Relaxed surfaces of BaV4O8 (C2/m)

Miller indices refer to the conventional cell with roughly a = 10.1 Å, b = 6.1 Å, c = 8.1 Å, beta = 127.9°. A slab's termination, or an adsorbate's site, needn't be the most stable one. Unless it was free, the lattice is the bulk crystal's, which may come from another functional.

A (111) slab (3 Ba, 24 O and 12 V atoms, net moment 18 μB), relaxed in r2SCAN+U:
39
Lattice="5.8335 0 0 -1.2486 9.9405 0 0 0 24.4611" pbc="T T F"
O 4.57 7.1 6.708
O 1.569 7.353 6.719
O 1.53 4.809 6.976
V 3.067 5.974 7.149
O 4.53 4.623 7.247
V 0.074 5.799 7.217
Ba 4.295 2.159 7.923
V 1.584 8.127 8.267
O 0.127 9.351 8.263
O 3.01 9.42 8.284
V 4.521 8.064 8.465
O 0.2 6.713 8.83
O 3.002 6.785 8.832
O 2.979 1.311 9.939
O -0.085 1.376 9.898
V 1.414 0.068 10.141
V 3.099 9.818 10.264
O 1.595 8.631 10.355
O 4.468 8.663 10.424
Ba 1.547 6.003 10.98
O 4.46 3.34 11.533
O 1.5 3.374 11.598
V -0.002 2.186 11.691
V 2.927 1.996 11.812
O 1.36 0.751 12.015
O 4.426 0.688 12.054
O 0.094 5.216 13.127
O 2.895 5.289 13.129
V 4.407 3.938 13.492
O 0.086 2.582 13.671
O 2.967 2.65 13.691
V 1.511 3.875 13.693
Ba -1.208 9.844 14.031
V 3.021 6.201 14.743
O 4.4 7.378 14.715
V 0.028 6.028 14.81
O 1.566 7.192 14.983
O 1.527 4.648 15.242
O 4.359 4.9 15.251

A (111) slab (3 Ba, 24 O and 12 V atoms, net moment 18 μB), relaxed in r2SCAN+U with the first 13 atoms held:
39
Lattice="5.8335 0 0 -1.2486 9.9405 0 0 0 24.4611" pbc="T T F"
O 4.57 7.1 6.708
O 1.569 7.353 6.719
O 1.53 4.809 6.976
V 3.067 5.974 7.149
O 4.53 4.623 7.247
V 0.074 5.799 7.217
Ba 4.295 2.159 7.923
V 1.584 8.127 8.267
O 0.127 9.351 8.263
O 3.01 9.42 8.284
V 4.521 8.064 8.465
O 0.2 6.713 8.83
O 3.002 6.785 8.832
O 2.979 1.31 9.938
O -0.114 1.391 9.931
V 1.414 0.067 10.132
V 3.087 9.826 10.284
O 1.603 8.628 10.359
O 4.471 8.675 10.413
Ba 1.498 6.054 10.999
O 1.339 3.307 11.601
O 4.294 3.323 11.623
V -0.057 2.162 11.724
V 2.913 1.947 11.831
O 1.391 0.708 12.007
O 4.456 0.651 12.095
O -0.084 5.166 13.061
O 2.859 5.259 13.079
V 1.395 3.856 13.605
V 4.287 3.886 13.617
O -0.145 2.54 13.716
O 2.84 2.618 13.715
Ba -1.048 9.742 14.014
O 1.371 7.415 14.462
V 2.731 6.283 14.613
V -0.087 6.058 14.688
O 4.23 7.289 14.831
O 4.252 4.736 15.144
O 1.418 4.983 15.227

A (111) slab with O added as an adsorbate (3 Ba, 25 O and 12 V atoms, net moment 16 μB), relaxed in r2SCAN+U with the first 13 atoms held:
40
Lattice="5.8335 0 0 -1.2486 9.9405 0 0 0 24.4611" pbc="T T F"
O 4.57 7.1 6.708
O 1.569 7.353 6.719
O 1.53 4.809 6.976
V 3.067 5.974 7.149
O 4.53 4.623 7.247
V 0.074 5.799 7.217
Ba 4.295 2.159 7.923
V 1.584 8.127 8.267
O 0.127 9.351 8.263
O 3.01 9.42 8.284
V 4.521 8.064 8.465
O 0.2 6.713 8.83
O 3.002 6.785 8.832
O 2.99 1.316 9.944
O -0.088 1.36 9.899
V 1.422 0.072 10.136
O 1.596 8.635 10.348
V 3.104 9.809 10.26
O 4.474 8.661 10.429
Ba 1.517 6.055 11.012
O 4.465 3.34 11.526
O 1.477 3.34 11.586
V -0.043 2.156 11.694
V 2.94 1.999 11.814
O 1.389 0.74 12.007
O 4.433 0.677 12.072
O 0.123 5.152 13.049
O 2.939 5.316 13.124
V 4.491 3.994 13.501
V 1.461 3.918 13.563
O 0.092 2.546 13.678
O 2.945 2.771 13.667
Ba -1.023 9.743 14.002
O 1.363 7.302 14.57
V 2.812 6.307 14.667
O 4.312 7.277 14.709
O 4.498 4.826 15.215
O 1.488 4.913 15.25
V -0.027 6.074 15.35
O -0.017 6.525 16.859

A (111) slab with O added as an adsorbate (3 Ba, 25 O and 12 V atoms, net moment 16 μB), relaxed in r2SCAN+U with the first 13 atoms held:
40
Lattice="5.8335 0 0 -1.2486 9.9405 0 0 0 24.4611" pbc="T T F"
O 4.57 7.1 6.708
O 1.569 7.353 6.719
O 1.53 4.809 6.976
V 3.067 5.974 7.149
O 4.53 4.623 7.247
V 0.074 5.799 7.217
Ba 4.295 2.159 7.923
V 1.584 8.127 8.267
O 0.127 9.351 8.263
O 3.01 9.42 8.284
V 4.521 8.064 8.465
O 0.2 6.713 8.83
O 3.002 6.785 8.832
O 2.995 1.313 9.938
O -0.078 1.363 9.907
V 1.428 0.073 10.142
V 3.103 9.813 10.261
O 1.6 8.636 10.353
O 4.479 8.667 10.426
Ba 1.42 6.083 11.028
O 4.487 3.309 11.548
O 1.488 3.34 11.623
V -0.017 2.144 11.702
V 2.944 1.991 11.823
O 1.396 0.733 12.032
O 4.436 0.67 12.07
O 3.042 5.329 12.993
O 0.167 5.155 13.105
V 1.505 3.849 13.612
V 4.577 3.987 13.554
O 0.117 2.533 13.729
O 3.012 2.763 13.675
Ba -1.169 9.748 14.037
O 1.66 7.271 14.434
V 2.969 6.154 14.514
O 4.353 7.264 14.593
O 1.669 4.893 15.206
O 4.408 4.878 15.192
V 0.102 6.18 15.275
O 0.178 6.733 16.754

A (111) slab with O added as an adsorbate (3 Ba, 25 O and 12 V atoms, net moment 16 μB), relaxed in r2SCAN+U with the first 13 atoms held:
40
Lattice="5.8335 0 0 -1.2486 9.9405 0 0 0 24.4611" pbc="T T F"
O 4.57 7.1 6.708
O 1.569 7.353 6.719
O 1.53 4.809 6.976
V 3.067 5.974 7.149
O 4.53 4.623 7.247
V 0.074 5.799 7.217
Ba 4.295 2.159 7.923
V 1.584 8.127 8.267
O 0.127 9.351 8.263
O 3.01 9.42 8.284
V 4.521 8.064 8.465
O 0.2 6.713 8.83
O 3.002 6.785 8.832
O -0.09 1.376 9.893
O 2.989 1.307 9.951
V 1.429 0.085 10.138
O 1.605 8.64 10.345
V 3.112 9.795 10.261
O 4.507 8.669 10.425
Ba 1.372 6.113 11.091
O 1.493 3.326 11.622
O 4.475 3.28 11.584
V -0.021 2.139 11.674
V 2.955 1.953 11.842
O 1.384 0.737 12.037
O 4.466 0.642 12.064
O 2.98 5.173 12.981
O 0.038 5.077 13.07
V 1.484 3.867 13.589
V 4.453 3.959 13.633
O 0.045 2.588 13.724
O 2.983 2.662 13.691
Ba -1.039 9.768 14.047
O 1.44 7.278 14.159
V 2.846 6.287 14.454
O 4.3 7.276 14.465
O 1.575 4.856 15.097
V 0.033 6.185 15.115
O 4.396 4.805 15.152
O 0.147 6.758 16.589

A (111) slab with O added as an adsorbate (3 Ba, 25 O and 12 V atoms, net moment 16 μB), relaxed in r2SCAN+U with the first 13 atoms held:
40
Lattice="5.8335 0 0 -1.2486 9.9405 0 0 0 24.4611" pbc="T T F"
O 4.57 7.1 6.708
O 1.569 7.353 6.719
O 1.53 4.809 6.976
V 3.067 5.974 7.149
O 4.53 4.623 7.247
V 0.074 5.799 7.217
Ba 4.295 2.159 7.923
V 1.584 8.127 8.267
O 0.127 9.351 8.263
O 3.01 9.42 8.284
V 4.521 8.064 8.465
O 0.2 6.713 8.83
O 3.002 6.785 8.832
O 2.995 1.316 9.947
O -0.082 1.356 9.892
V 1.425 0.073 10.145
V 3.11 9.805 10.257
O 1.598 8.637 10.352
O 4.479 8.654 10.429
Ba 1.491 6.065 11.019
O 4.473 3.356 11.487
O 1.482 3.355 11.601
V -0.056 2.164 11.678
V 2.957 2.006 11.815
O 1.392 0.76 12.013
O 4.445 0.678 12.059
O -0.017 5.17 13.026
O 2.975 5.302 13.097
V 4.511 4.045 13.476
V 1.502 3.878 13.558
O 0.006 2.567 13.663
O 3.052 2.748 13.655
Ba -1.029 9.787 14.02
O 1.325 7.32 14.465
V 2.785 6.334 14.613
O 4.276 7.303 14.664
O 4.474 4.851 15.214
O 1.467 4.963 15.211
V -0.044 6.099 15.299
O -0.015 6.602 16.791

A (111) slab (3 Ba, 24 O and 12 V atoms, net moment 18 μB), relaxed in r2SCAN+U with the first 13 atoms held:
39
Lattice="5.8335 0 0 -1.2486 9.9405 0 0 0 24.4611" pbc="T T F"
O 4.57 7.1 6.708
O 1.569 7.353 6.719
O 1.53 4.809 6.976
V 3.067 5.974 7.149
O 4.53 4.623 7.247
V 0.074 5.799 7.217
Ba 4.295 2.159 7.923
V 1.584 8.127 8.267
O 0.127 9.351 8.263
O 3.01 9.42 8.284
V 4.521 8.064 8.465
O 0.2 6.713 8.83
O 3.002 6.785 8.832
O -0.087 1.367 9.891
O 2.983 1.315 9.951
V 1.415 0.071 10.151
O 1.595 8.631 10.348
V 3.102 9.809 10.251
O 4.472 8.655 10.429
Ba 1.567 6.042 10.999
O 1.495 3.347 11.622
O 4.47 3.345 11.563
V -0.055 2.176 11.682
V 2.943 1.984 11.833
O 1.368 0.749 12.02
O 4.434 0.672 12.046
O 0.061 5.202 13.078
O 3.051 5.279 13.081
V 1.567 3.879 13.576
O 0.018 2.572 13.678
O 3.036 2.652 13.704
V 4.462 3.938 13.669
Ba -1.159 9.787 13.997
O 1.56 7.444 14.453
V 2.897 6.296 14.618
V 0.095 6.103 14.703
O 4.395 7.304 14.859
O 4.441 4.744 15.195
O 1.592 5.021 15.234

A (111) slab with O2H added as an adsorbate (3 Ba, 1 H, 26 O and 12 V atoms, net moment 17 μB), relaxed in r2SCAN+U with the first 13 atoms held:
42
Lattice="5.8335 0 0 -1.2486 9.9405 0 0 0 24.4611" pbc="T T F"
O 4.57 7.1 6.708
O 1.569 7.353 6.719
O 1.53 4.809 6.976
V 3.067 5.974 7.149
O 4.53 4.623 7.247
V 0.074 5.799 7.217
Ba 4.295 2.159 7.923
V 1.584 8.127 8.267
O 0.127 9.351 8.263
O 3.01 9.42 8.284
V 4.521 8.064 8.465
O 0.2 6.713 8.83
O 3.002 6.785 8.832
O 2.999 1.319 9.942
O -0.077 1.378 9.897
V 1.432 0.085 10.129
V 3.117 9.809 10.259
O 1.605 8.644 10.354
O 4.496 8.668 10.426
Ba 1.361 6.1 11.082
O 4.463 3.323 11.524
O 1.473 3.379 11.626
V -0.01 2.166 11.688
V 2.945 1.98 11.825
O 1.393 0.752 12.012
O 4.458 0.665 12.059
O 2.922 5.208 12.99
O 0.069 5.208 13.26
V 4.413 3.92 13.475
V 1.505 3.844 13.639
O 0.085 2.571 13.681
O 2.968 2.613 13.693
Ba -1.112 9.788 14.004
O 4.489 7.279 14.42
V 2.996 6.21 14.533
O 1.582 7.225 14.509
V 0 6.038 15.033
O 1.623 4.71 15.148
O 4.301 4.917 15.222
O 0.531 5.983 16.808
O -0.547 6.899 17.102
H 4.599 6.281 17.406

A (111) slab with O2H added as an adsorbate (3 Ba, 1 H, 26 O and 12 V atoms, net moment 17 μB), relaxed in r2SCAN+U with the first 13 atoms held:
42
Lattice="5.8335 0 0 -1.2486 9.9405 0 0 0 24.4611" pbc="T T F"
O 4.57 7.1 6.708
O 1.569 7.353 6.719
O 1.53 4.809 6.976
V 3.067 5.974 7.149
O 4.53 4.623 7.247
V 0.074 5.799 7.217
Ba 4.295 2.159 7.923
V 1.584 8.127 8.267
O 0.127 9.351 8.263
O 3.01 9.42 8.284
V 4.521 8.064 8.465
O 0.2 6.713 8.83
O 3.002 6.785 8.832
O 2.961 1.331 9.91
O -0.114 1.368 9.953
V 1.406 0.092 10.102
V 3.111 9.812 10.288
O 1.581 8.669 10.357
O 4.471 8.661 10.417
Ba 1.476 6.172 11.096
O 4.444 3.261 11.587
O 1.461 3.34 11.671
V 2.916 2.017 11.764
V -0.05 2.058 11.815
O 1.388 0.738 12.015
O 4.355 0.679 12.059
O 0.084 5.153 13.127
O 3.024 5.205 13.052
V 4.5 3.928 13.507
V 1.612 3.839 13.575
O 0.12 2.592 13.755
O 2.944 2.648 13.798
O 1.443 7.314 13.757
Ba 0.078 9.515 14.224
O 4.34 7.419 14.393
V 2.852 6.459 14.451
V -0.019 6.08 14.829
O 1.596 5.073 15.132
O 4.508 5.043 15.274
O 0.502 7.42 16.171
O 1.958 7.428 16.362
H 2.058 6.754 17.049

A (111) slab with O2H added as an adsorbate (3 Ba, 1 H, 26 O and 12 V atoms, net moment 17 μB), relaxed in r2SCAN+U with the first 13 atoms held:
42
Lattice="5.8335 0 0 -1.2486 9.9405 0 0 0 24.4611" pbc="T T F"
O 4.57 7.1 6.708
O 1.569 7.353 6.719
O 1.53 4.809 6.976
V 3.067 5.974 7.149
O 4.53 4.623 7.247
V 0.074 5.799 7.217
Ba 4.295 2.159 7.923
V 1.584 8.127 8.267
O 0.127 9.351 8.263
O 3.01 9.42 8.284
V 4.521 8.064 8.465
O 0.2 6.713 8.83
O 3.002 6.785 8.832
O -0.111 1.363 9.935
O 2.981 1.328 9.952
V 1.421 0.091 10.124
O 1.593 8.647 10.339
V 3.116 9.779 10.272
O 4.499 8.656 10.42
Ba 1.442 6.119 11.092
O 1.498 3.307 11.688
O 4.495 3.284 11.656
V -0.061 2.04 11.77
V 2.983 1.967 11.823
O 1.403 0.725 12.027
O 4.419 0.626 12.06
O 3.006 5.14 12.986
O 0.011 5.071 13.064
V 1.494 3.817 13.568
O 2.979 2.613 13.741
V 4.421 3.916 13.663
O 1.4 7.273 13.718
O 0.061 2.57 13.769
Ba -0.097 9.492 14.191
V 2.824 6.343 14.417
O 4.256 7.341 14.385
V 0.058 6.16 14.704
O 1.607 4.898 15.053
O 4.443 4.844 15.15
O 0.483 7.351 16.186
O 1.964 7.3 16.31
H 2.056 6.681 17.049

A (111) slab with O2H added as an adsorbate (3 Ba, 1 H, 26 O and 12 V atoms, net moment 17 μB), relaxed in r2SCAN+U with the first 13 atoms held:
42
Lattice="5.8335 0 0 -1.2486 9.9405 0 0 0 24.4611" pbc="T T F"
O 4.57 7.1 6.708
O 1.569 7.353 6.719
O 1.53 4.809 6.976
V 3.067 5.974 7.149
O 4.53 4.623 7.247
V 0.074 5.799 7.217
Ba 4.295 2.159 7.923
V 1.584 8.127 8.267
O 0.127 9.351 8.263
O 3.01 9.42 8.284
V 4.521 8.064 8.465
O 0.2 6.713 8.83
O 3.002 6.785 8.832
O -0.11 1.359 9.937
O 2.983 1.33 9.951
V 1.419 0.087 10.125
O 1.592 8.649 10.34
V 3.118 9.78 10.272
O 4.495 8.65 10.419
Ba 1.457 6.116 11.088
O 1.511 3.307 11.688
O 4.506 3.295 11.655
V -0.058 2.036 11.778
V 2.992 1.977 11.813
O 1.406 0.729 12.021
O 4.412 0.63 12.059
O 3.025 5.145 12.983
O 0.027 5.074 13.061
V 1.509 3.82 13.569
O 2.994 2.613 13.736
V 4.437 3.921 13.654
O 1.435 7.268 13.72
O 0.073 2.576 13.766
Ba 0.03 9.49 14.195
V 2.874 6.344 14.417
O 4.285 7.364 14.38
V 0.086 6.164 14.698
O 1.624 4.893 15.047
O 4.449 4.864 15.141
O 0.526 7.332 16.194
O 2.009 7.263 16.311
H 2.096 6.632 17.04

A (111) slab (3 Ba, 24 O and 12 V atoms, net moment 18 μB), relaxed in r2SCAN+U with the first 13 atoms held:
39
Lattice="5.8335 0 0 -1.2486 9.9405 0 0 0 24.4611" pbc="T T F"
O 4.57 7.1 6.708
O 1.569 7.353 6.719
O 1.53 4.809 6.976
V 3.067 5.974 7.149
O 4.53 4.623 7.247
V 0.074 5.799 7.217
Ba 4.295 2.159 7.923
V 1.584 8.127 8.267
O 0.127 9.351 8.263
O 3.01 9.42 8.284
V 4.521 8.064 8.465
O 0.2 6.713 8.83
O 3.002 6.785 8.832
O -0.106 1.364 9.921
O 2.989 1.33 9.957
V 1.415 0.081 10.128
V 3.11 9.797 10.279
O 1.587 8.64 10.356
O 4.475 8.646 10.42
Ba 1.565 6.037 10.997
O 4.487 3.372 11.635
V -0.075 2.095 11.749
O 1.507 3.326 11.656
V 2.98 2.015 11.816
O 1.398 0.756 11.993
O 4.42 0.667 12.055
O 0.013 5.242 13.062
O 2.984 5.199 13.065
V 1.492 3.855 13.593
V 4.398 3.884 13.639
O 0.024 2.569 13.722
O 2.996 2.59 13.747
Ba -0.156 9.657 14.182
O 1.385 7.472 14.323
V 0.065 6.169 14.604
V 2.932 6.221 14.622
O 4.526 7.364 14.854
O 4.446 4.791 15.138
O 1.483 5.068 15.228

A (111) slab with OH added as an adsorbate (3 Ba, 1 H, 25 O and 12 V atoms, net moment 17 μB), relaxed in r2SCAN+U with the first 13 atoms held:
41
Lattice="5.8335 0 0 -1.2486 9.9405 0 0 0 24.4611" pbc="T T F"
O 4.57 7.1 6.708
O 1.569 7.353 6.719
O 1.53 4.809 6.976
V 3.067 5.974 7.149
O 4.53 4.623 7.247
V 0.074 5.799 7.217
Ba 4.295 2.159 7.923
V 1.584 8.127 8.267
O 0.127 9.351 8.263
O 3.01 9.42 8.284
V 4.521 8.064 8.465
O 0.2 6.713 8.83
O 3.002 6.785 8.832
O 2.96 1.317 9.925
O -0.113 1.385 9.901
V 1.401 0.081 10.126
V 3.093 9.82 10.261
O 1.588 8.644 10.353
O 4.462 8.669 10.425
Ba 1.624 6.072 11.04
O 4.37 3.333 11.516
O 1.438 3.375 11.624
V -0.075 2.188 11.695
V 2.886 1.978 11.801
O 1.345 0.755 11.998
O 4.406 0.68 12.057
O 0.007 5.194 13
O 2.832 5.236 13.242
V 4.346 3.906 13.482
O 0.019 2.546 13.656
O 2.883 2.638 13.702
V 1.444 3.853 13.652
Ba -1.13 9.785 13.993
O 1.271 7.26 14.473
O 4.268 7.311 14.476
V -0.078 6.168 14.563
V 2.904 6.114 14.939
O 1.302 4.726 15.169
O 4.437 4.892 15.158
O 2.709 6.358 16.713
H 2.256 5.672 17.213

A (111) slab (3 Ba, 24 O and 12 V atoms, net moment 18 μB), relaxed in r2SCAN+U with the first 13 atoms held:
39
Lattice="5.8335 0 0 -1.2486 9.9405 0 0 0 24.4611" pbc="T T F"
O 4.57 7.1 6.708
O 1.569 7.353 6.719
O 1.53 4.809 6.976
V 3.067 5.974 7.149
O 4.53 4.623 7.247
V 0.074 5.799 7.217
Ba 4.295 2.159 7.923
V 1.584 8.127 8.267
O 0.127 9.351 8.263
O 3.01 9.42 8.284
V 4.521 8.064 8.465
O 0.2 6.713 8.83
O 3.002 6.785 8.832
O 2.97 1.309 9.935
O -0.102 1.375 9.904
V 1.41 0.074 10.138
V 3.092 9.818 10.273
O 1.593 8.633 10.359
O 4.47 8.671 10.418
Ba 1.564 6.02 10.976
O 4.385 3.306 11.469
O 1.433 3.386 11.628
V -0.072 2.183 11.693
V 2.888 1.96 11.826
O 1.356 0.752 12.021
O 4.425 0.664 12.072
O 2.904 5.228 13.115
O 0.028 5.284 13.091
V 4.396 3.978 13.419
V 1.509 3.868 13.626
O 0.02 2.611 13.656
O 2.947 2.646 13.695
Ba -1.137 9.819 14.056
O 4.297 7.388 14.636
V -0.102 6.123 14.75
V 2.868 6.14 14.817
O 1.249 7.253 15
O 1.376 4.676 15.174
O 4.366 4.967 15.283

A (111) slab with O added as an adsorbate (3 Ba, 25 O and 12 V atoms, net moment 16 μB), relaxed in r2SCAN+U with the first 13 atoms held:
40
Lattice="5.8335 0 0 -1.2486 9.9405 0 0 0 24.4611" pbc="T T F"
O 4.57 7.1 6.708
O 1.569 7.353 6.719
O 1.53 4.809 6.976
V 3.067 5.974 7.149
O 4.53 4.623 7.247
V 0.074 5.799 7.217
Ba 4.295 2.159 7.923
V 1.584 8.127 8.267
O 0.127 9.351 8.263
O 3.01 9.42 8.284
V 4.521 8.064 8.465
O 0.2 6.713 8.83
O 3.002 6.785 8.832
O 2.969 1.309 9.937
O -0.12 1.384 9.911
V 1.41 0.062 10.128
V 3.093 9.828 10.284
O 1.604 8.634 10.359
O 4.467 8.672 10.415
Ba 1.551 6.091 11.036
O 1.328 3.3 11.52
O 4.293 3.323 11.614
V -0.016 2.19 11.682
V 2.888 1.94 11.827
O 1.367 0.711 12.007
O 4.434 0.672 12.089
O -0.052 5.174 13.043
O 2.761 5.1 13.057
V 4.189 3.946 13.497
O -0.096 2.638 13.656
O 2.794 2.646 13.7
V 1.369 3.945 13.72
Ba -1.152 9.817 14.04
O 4.202 7.333 14.54
O 1.386 7.26 14.57
V -0.113 6.087 14.655
O 4.273 4.835 15.11
O 1.412 4.775 15.25
V 2.823 6.334 15.163
O 2.831 6.634 16.716

A (111) slab with O added as an adsorbate (3 Ba, 25 O and 12 V atoms, net moment 16 μB), relaxed in r2SCAN+U with the first 13 atoms held:
40
Lattice="5.8335 0 0 -1.2486 9.9405 0 0 0 24.4611" pbc="T T F"
O 4.57 7.1 6.708
O 1.569 7.353 6.719
O 1.53 4.809 6.976
V 3.067 5.974 7.149
O 4.53 4.623 7.247
V 0.074 5.799 7.217
Ba 4.295 2.159 7.923
V 1.584 8.127 8.267
O 0.127 9.351 8.263
O 3.01 9.42 8.284
V 4.521 8.064 8.465
O 0.2 6.713 8.83
O 3.002 6.785 8.832
O 2.962 1.31 9.937
O -0.123 1.391 9.908
V 1.407 0.063 10.126
V 3.083 9.829 10.283
O 1.603 8.632 10.359
O 4.462 8.681 10.413
Ba 1.59 6.092 11.04
O 1.321 3.301 11.531
O 4.283 3.319 11.613
V -0.029 2.186 11.671
V 2.875 1.945 11.831
O 1.353 0.712 12.004
O 4.421 0.676 12.088
O -0.067 5.184 12.99
O 2.749 5.081 13.089
V 4.195 3.926 13.511
O -0.109 2.619 13.65
O 2.782 2.638 13.719
V 1.346 3.93 13.716
Ba -1.168 9.837 14.049
O 4.229 7.313 14.391
V -0.183 6.247 14.506
O 1.227 7.237 14.476
O 4.343 4.829 15.08
O 1.299 4.767 15.219
V 2.798 6.172 15.195
O 2.834 6.627 16.709

A (111) slab with O added as an adsorbate (3 Ba, 25 O and 12 V atoms, net moment 16 μB), relaxed in r2SCAN+U with the first 13 atoms held:
40
Lattice="5.8335 0 0 -1.2486 9.9405 0 0 0 24.4611" pbc="T T F"
O 4.57 7.1 6.708
O 1.569 7.353 6.719
O 1.53 4.809 6.976
V 3.067 5.974 7.149
O 4.53 4.623 7.247
V 0.074 5.799 7.217
Ba 4.295 2.159 7.923
V 1.584 8.127 8.267
O 0.127 9.351 8.263
O 3.01 9.42 8.284
V 4.521 8.064 8.465
O 0.2 6.713 8.83
O 3.002 6.785 8.832
O 2.976 1.3 9.929
O -0.121 1.384 9.902
V 1.407 0.058 10.128
V 3.09 9.838 10.299
O 1.602 8.639 10.371
O 4.462 8.676 10.415
Ba 1.54 6.088 11.019
O 1.349 3.307 11.409
V 0.011 2.229 11.641
O 4.291 3.317 11.596
V 2.886 1.966 11.8
O 1.362 0.74 11.996
O 4.435 0.703 12.102
O 2.675 5.105 13.109
O 0.021 5.203 13.085
V 4.265 3.952 13.501
O 0.01 2.716 13.647
O 2.737 2.629 13.735
V 1.481 3.952 13.803
Ba -1.146 9.89 14.062
O 4.133 7.412 14.425
V -0.307 6.289 14.559
O 1.156 7.202 14.701
O 4.342 4.962 15.164
O 1.445 4.635 15.333
V 2.79 6.235 15.349
O 2.851 6.688 16.857

A (111) slab (3 Ba, 24 O and 12 V atoms, net moment 18 μB), relaxed in r2SCAN+U with the first 13 atoms held:
39
Lattice="5.8335 0 0 -1.2486 9.9405 0 0 0 24.4611" pbc="T T F"
O 4.57 7.1 6.708
O 1.569 7.353 6.719
O 1.53 4.809 6.976
V 3.067 5.974 7.149
O 4.53 4.623 7.247
V 0.074 5.799 7.217
Ba 4.295 2.159 7.923
V 1.584 8.127 8.267
O 0.127 9.351 8.263
O 3.01 9.42 8.284
V 4.521 8.064 8.465
O 0.2 6.713 8.83
O 3.002 6.785 8.832
O 2.989 1.314 9.942
O -0.096 1.39 9.903
V 1.425 0.057 10.129
V 3.073 9.841 10.298
O 1.603 8.622 10.375
O 4.462 8.693 10.405
Ba 1.524 6.02 10.978
V -0.01 2.188 11.649
O 4.301 3.341 11.567
O 1.321 3.354 11.561
V 2.893 1.989 11.846
O 1.381 0.733 11.988
O 4.454 0.697 12.097
O -0.013 5.276 13.121
O 2.748 5.221 13.156
V 4.282 3.941 13.471
O -0.076 2.617 13.662
O 2.777 2.64 13.702
V 1.361 3.908 13.763
Ba -1.094 9.87 14.047
O 4.273 7.41 14.634
V -0.191 6.191 14.727
V 2.815 6.096 14.814
O 1.23 7.227 14.976
O 1.315 4.668 15.299
O 4.316 4.958 15.272

A (111) slab with O2H added as an adsorbate (3 Ba, 1 H, 26 O and 12 V atoms, net moment 17 μB), relaxed in r2SCAN+U with the first 13 atoms held:
42
Lattice="5.8335 0 0 -1.2486 9.9405 0 0 0 24.4611" pbc="T T F"
O 4.57 7.1 6.708
O 1.569 7.353 6.719
O 1.53 4.809 6.976
V 3.067 5.974 7.149
O 4.53 4.623 7.247
V 0.074 5.799 7.217
Ba 4.295 2.159 7.923
V 1.584 8.127 8.267
O 0.127 9.351 8.263
O 3.01 9.42 8.284
V 4.521 8.064 8.465
O 0.2 6.713 8.83
O 3.002 6.785 8.832
O 2.995 1.335 9.948
O -0.109 1.361 9.92
V 1.42 0.089 10.12
V 3.13 9.79 10.272
O 4.487 8.645 10.425
O 1.591 8.664 10.354
Ba 1.49 6.145 11.116
O 1.547 3.324 11.631
O 4.448 3.371 11.613
V -0.067 2.096 11.744
V 3.001 2.01 11.782
O 1.421 0.768 11.983
O 4.398 0.668 12.054
O 0.011 5.131 13.065
O 2.894 5.223 13.118
V 4.352 3.945 13.537
V 1.513 3.809 13.556
O 0.117 2.58 13.715
O 2.957 2.568 13.753
O 1.255 7.323 13.983
Ba -0.088 9.659 14.177
O 4.241 7.523 14.347
V 2.904 6.466 14.638
V 0.053 6.081 14.679
O 1.453 4.933 15.096
O 4.391 5.159 15.196
O 2.316 7.051 16.399
O 0.843 7.144 16.499
H 0.71 6.602 17.29

A (111) slab with O2H added as an adsorbate (3 Ba, 1 H, 26 O and 12 V atoms, net moment 17 μB), relaxed in r2SCAN+U with the first 13 atoms held:
42
Lattice="5.8335 0 0 -1.2486 9.9405 0 0 0 24.4611" pbc="T T F"
O 4.57 7.1 6.708
O 1.569 7.353 6.719
O 1.53 4.809 6.976
V 3.067 5.974 7.149
O 4.53 4.623 7.247
V 0.074 5.799 7.217
Ba 4.295 2.159 7.923
V 1.584 8.127 8.267
O 0.127 9.351 8.263
O 3.01 9.42 8.284
V 4.521 8.064 8.465
O 0.2 6.713 8.83
O 3.002 6.785 8.832
O 2.975 1.314 9.929
O -0.083 1.378 9.887
V 1.411 0.069 10.133
V 3.101 9.823 10.265
O 1.593 8.638 10.358
O 4.466 8.665 10.422
Ba 1.545 6.036 11.013
O 4.448 3.354 11.487
O 1.502 3.388 11.586
V 0.009 2.206 11.672
V 2.92 2.016 11.789
O 4.423 0.712 12.049
O 1.357 0.764 12.003
O 0.113 5.189 13.134
O 2.871 5.281 13.201
V 4.395 3.923 13.424
O 0.079 2.582 13.65
O 2.951 2.653 13.685
V 1.5 3.883 13.749
Ba -1.185 9.915 14.026
O 4.365 7.353 14.171
V 3.102 6.315 14.73
V -0.018 6.033 14.812
O 1.576 7.17 14.784
O 4.333 4.851 15.133
O 1.417 4.627 15.289
O 3.512 6.784 16.575
O 4.959 6.749 16.747
H 5.053 6.073 17.434

A (111) slab with O2H added as an adsorbate (3 Ba, 1 H, 26 O and 12 V atoms, net moment 17 μB), relaxed in r2SCAN+U with the first 13 atoms held:
42
Lattice="5.8335 0 0 -1.2486 9.9405 0 0 0 24.4611" pbc="T T F"
O 4.57 7.1 6.708
O 1.569 7.353 6.719
O 1.53 4.809 6.976
V 3.067 5.974 7.149
O 4.53 4.623 7.247
V 0.074 5.799 7.217
Ba 4.295 2.159 7.923
V 1.584 8.127 8.267
O 0.127 9.351 8.263
O 3.01 9.42 8.284
V 4.521 8.064 8.465
O 0.2 6.713 8.83
O 3.002 6.785 8.832
O 2.965 1.318 9.916
O -0.092 1.382 9.881
V 1.405 0.077 10.126
V 3.097 9.827 10.254
O 1.59 8.645 10.359
O 4.46 8.669 10.43
Ba 1.542 6.038 11.028
O 4.425 3.379 11.471
O 1.479 3.406 11.577
V -0.018 2.227 11.662
V 2.902 2.028 11.771
O 4.409 0.721 12.036
O 1.348 0.773 11.99
O 0.096 5.203 13.183
O 2.852 5.298 13.246
V 4.381 3.923 13.424
O 0.059 2.572 13.63
O 2.939 2.648 13.659
V 1.487 3.875 13.748
Ba -1.216 9.876 13.961
O 4.33 7.312 14.35
V -0.052 5.958 14.913
V 3.062 6.245 14.853
O 1.544 7.109 14.943
O 4.306 4.767 15.161
O 1.416 4.565 15.315
O 3.47 6.617 16.709
O 4.909 6.427 16.905
H -0.724 7.173 17.485
